Relaxed crystal structures

SiAs2O5 (I-4), relaxed in r2SCAN:
{"group": "I-4", "cell": {"a": 7.931, "c": 15.9}, "sites": [["Si", "2a", 0, 0, 0], ["Si", "2c", 0, 0.5, 0.25], ["As", "8g", 0.121, 0.1688, 0.1659], ["O", "8g", 0.0551, 0.1575, 0.0592], ["O", "8g", -0.0242, 0.3319, 0.1926], ["O", "4e", 0, 0, 0.2092]]}

BAsO3 (R3), relaxed in r2SCAN:
{"group": "R3", "cell": {"a": 15.155, "c": 7.233}, "sites": [["As", "9b", 0.7166, 0.9597, 0.233], ["B", "9b", 0.924, 0.0251, 0.2284], ["O", "9b", 0.68, 0.0444, 0.3352], ["O", "9b", 0.8513, 0.0519, 0.2316], ["O", "9b", 0.0758, 0.9751, 0.2276]]}

BAsO3 (P1), relaxed in r2SCAN:
{"group": "P1", "cell": {"a": 9.272, "b": 7.032, "c": 9.021, "alpha": 103.46, "beta": 109.24, "gamma": 128.59}, "sites": [["As", "1a", 0.3065, 0.1401, 0.7541], ["As", "1a", 0.5669, 0.0199, 0.9271], ["As", "1a", 0.0584, 0.6724, 0.3219], ["B", "1a", 0.1182, -0.0008, 0.9538], ["B", "1a", 0.8844, 0.0473, 0.95], ["B", "1a", 0.9849, 0.9047, 0.1409], ["O", "1a", 0.2397, 0.0105, 0.8966], ["O", "1a", 0.7768, 0.112, 0.8883], ["O", "1a", 0.9816, 0.8446, 0.2725], ["O", "1a", 0.8698, 0.9624, 0.073], ["O", "1a", 0.107, 0.9205, 0.0788], ["O", "1a", 0.0101, 0.0673, 0.8912], ["O", "1a", 0.5581, 0.2293, 0.8479], ["O", "1a", 0.7641, 0.3003, 0.1823], ["O", "1a", 0.0923, 0.7635, 0.5411]]}

BAsO3 (R3), relaxed in r2SCAN:
{"group": "R3", "cell": {"a": 14.026, "c": 7.377}, "sites": [["As", "9b", 0.6829, 0.9255, 0.2], ["B", "9b", 0.9108, 0.0165, 0.1712], ["O", "9b", 0.6645, 0.9593, 0.4242], ["O", "9b", 0.8252, 0.0352, 0.1773], ["O", "9b", 0.0889, 0.9836, 0.1699]]}
